Relaxed structures: R-3m Ba2NF(0001) on I41/amd ZrSiO4(100)

6 cells of Ba2NF(0001) on 2 of ZrSiO4(100), with [1-100] along [010]; the film is strained by +0.4% and −4.1% in the plane and +1.7% along its normal. The learned potential PET-MAD placed the film on the substrate, for up to three pairs of terminations. DFT then relaxed up to 6 Å on each side of the interface, with the rest of the substrate held and the rest of the film rigid, and the same atoms of each slab alone.

The strained slab of R-3m Ba2NF(0001) alone (48 Ba, 24 F and 24 N atoms), relaxed in r2SCAN+rVV10:
96
Lattice="0 6.6055 0 -11.9793 0 0 0 0 40.32" pbc="T T F"
F -11.009 4.321 7.272
F -7.016 4.321 7.272
F -3.023 4.321 7.272
Ba -9.013 5.356 8.547
Ba -5.02 5.356 8.547
Ba -1.027 5.356 8.547
Ba -11.01 2.07 8.609
Ba -7.017 2.07 8.609
Ba -3.024 2.07 8.609
N -9.013 3.172 9.963
N -5.02 3.172 9.963
N -1.027 3.172 9.963
N -11.008 6.495 10.3
N -7.015 6.495 10.3
N -3.022 6.495 10.3
Ba -11.01 4.286 11.61
Ba -7.017 4.286 11.61
Ba -3.024 4.286 11.61
Ba -9.013 0.98 11.684
Ba -5.02 0.98 11.684
Ba -1.027 0.98 11.684
F -11.009 2.035 13.483
F -7.016 2.035 13.483
F -3.023 2.035 13.483
F -9.012 5.338 13.483
F -5.019 5.338 13.483
F -1.026 5.338 13.483
Ba -9.013 3.136 15.297
Ba -5.02 3.136 15.297
Ba -1.027 3.136 15.297
Ba -11.009 6.439 15.297
Ba -7.016 6.439 15.297
Ba -3.023 6.439 15.297
N -9.013 0.936 16.822
N -5.02 0.936 16.822
N -1.027 0.936 16.822
N -11.009 4.238 16.822
N -7.016 4.238 16.822
N -3.023 4.238 16.822
Ba -11.009 2.037 18.347
Ba -7.016 2.037 18.347
Ba -3.023 2.037 18.347
Ba -9.013 5.339 18.347
Ba -5.019 5.339 18.347
Ba -1.026 5.339 18.347
F -9.012 3.136 20.163
F -5.019 3.136 20.163
F -1.026 3.136 20.163
F -11.009 6.439 20.163
F -7.016 6.439 20.163
F -3.023 6.439 20.163
Ba -9.013 0.935 21.977
Ba -5.02 0.935 21.977
Ba -1.027 0.935 21.977
Ba -11.009 4.237 21.977
Ba -7.016 4.237 21.977
Ba -3.023 4.237 21.977
N -11.009 2.036 23.501
N -7.016 2.036 23.501
N -3.023 2.036 23.501
N -9.013 5.339 23.501
N -5.02 5.339 23.501
N -1.027 5.339 23.501
Ba -9.013 3.138 25.026
Ba -5.019 3.138 25.026
Ba -1.026 3.138 25.026
Ba -11.009 6.44 25.026
Ba -7.016 6.44 25.026
Ba -3.023 6.44 25.026
F -9.012 0.934 26.842
F -5.019 0.934 26.842
F -1.026 0.934 26.842
F -11.009 4.237 26.842
F -7.016 4.237 26.842
F -3.023 4.237 26.842
Ba -11.009 2.02 28.709
Ba -7.016 2.02 28.709
Ba -3.023 2.02 28.709
Ba -9.006 5.304 28.784
Ba -5.013 5.304 28.784
Ba -1.02 5.304 28.784
N -9.025 3.083 30.09
N -5.032 3.083 30.09
N -1.039 3.083 30.09
N -11.01 6.421 30.408
N -7.017 6.421 30.408
N -3.023 6.421 30.408
Ba -9.002 0.904 31.788
Ba -5.009 0.904 31.788
Ba -1.016 0.904 31.788
Ba -11 4.236 31.849
Ba -7.006 4.236 31.849
Ba -3.013 4.236 31.849
F -9.007 5.251 33.146
F -5.014 5.251 33.146
F -1.02 5.251 33.146
